Relaxed structures from a DFT study of the aqueous cleavage of the Si-O bond of Si(C3H7)(OH)2-OSiH3 (a cluster model of a low-k film or a silane's monolayer) by OH⁻; 3 further explicit waters

They can include metastable forms and fragments. Learned potentials proposed many of the starting structures.

The reactants' complex (3 C, 19 H, 7 O and 2 Si atoms, charge -1, singlet), relaxed in B3LYP-D4 in a continuum of water:
31
pbc="F F F"
C -1.253 0.307 2.755
C -0.862 -1.123 2.376
C -1.322 -1.555 0.971
Si -0.571 -0.641 -0.47
O 1.016 -0.426 -0.361
O -1.013 -1.512 -1.817
O -1.322 0.844 -0.625
Si -1.043 2.436 -0.877
O 2.247 0.313 -2.544
O 2.46 -2.343 0.754
O 2.025 1.49 1.168
O 0.105 -0.366 -4.082
H -0.956 0.542 3.79
H -0.777 1.05 2.096
H -2.344 0.454 2.677
H -1.285 -1.816 3.125
H 0.234 -1.232 2.452
H -2.423 -1.482 0.897
H -1.085 -2.623 0.821
H 2.367 1.272 -2.478
H -0.684 -1.149 -2.674
H 0.212 2.656 -1.639
H -2.178 2.999 -1.651
H -0.949 3.161 0.416
H 1.795 0.045 -1.677
H 1.898 -1.624 0.334
H 2.125 -2.41 1.66
H 1.434 1.573 1.93
H 1.614 0.765 0.61
H -0.378 0.438 -4.329
H 0.916 -0.043 -3.609

The products' complex (3 C, 19 H, 7 O and 2 Si atoms, charge -1, singlet), relaxed in B3LYP-D4 in a continuum of water:
31
pbc="F F F"
C 3.232 -3.336 -1.889
C 2.025 -2.499 -1.464
C 2.371 -1.43 -0.414
Si 0.956 -0.372 0.139
O -0.204 -1.35 0.803
O 0.322 0.451 -1.137
O -1.689 1.942 -0.416
Si -2.535 2.953 -1.345
O 1.518 0.691 1.275
O -2.034 1.139 3.504
O -0.334 2.617 1.782
O -2.568 0.011 1.069
H 2.956 -4.095 -2.641
H 3.672 -3.862 -1.025
H 4.021 -2.7 -2.326
H 1.24 -3.165 -1.067
H 1.586 -2.014 -2.354
H 2.806 -1.911 0.482
H 3.16 -0.761 -0.804
H -3.412 -0.351 0.76
H -0.464 1.055 -0.929
H -2.122 2.892 -2.782
H -4.003 2.662 -1.318
H -2.384 4.381 -0.926
H 0.899 1.431 1.519
H -1.526 0.494 4.018
H -2.311 0.653 2.689
H -0.877 2.199 2.486
H -0.865 2.454 0.95
H -1.103 -0.956 0.917
H -2.332 0.778 0.445

An intermediate (3 C, 19 H, 7 O and 2 Si atoms, charge -1, singlet), relaxed in B3LYP-D4 in a continuum of water:
31
pbc="F F F"
C -2.338 2.445 -0.584
C -2.127 1.352 -1.634
C -1.779 -0.019 -1.036
Si -0.172 -0.265 -0.059
O 1.039 -1.323 -0.659
O 0.002 0.532 1.448
O 0.723 1.074 -0.828
Si 1.561 1.21 -2.208
O 3.438 -0.86 0.711
O 1.864 -0.742 3.076
O -0.829 -1.707 0.826
O 0.734 -3.194 2.388
H -1.415 2.638 -0.014
H -2.651 3.396 -1.045
H -3.118 2.15 0.139
H -1.342 1.672 -2.34
H -3.049 1.261 -2.238
H -1.741 -0.774 -1.845
H -2.617 -0.344 -0.394
H 0.864 -2.249 -0.438
H 0.374 1.416 1.316
H 0.964 0.43 -3.33
H 2.979 0.772 -2.075
H 1.584 2.64 -2.627
H 2.66 -1.005 0.128
H 3.029 -0.802 1.601
H 1.187 -0.232 2.57
H 0.11 -2.664 1.808
H -1.639 -1.505 1.313
H 0.166 -3.635 3.037
H 1.54 -1.668 2.991
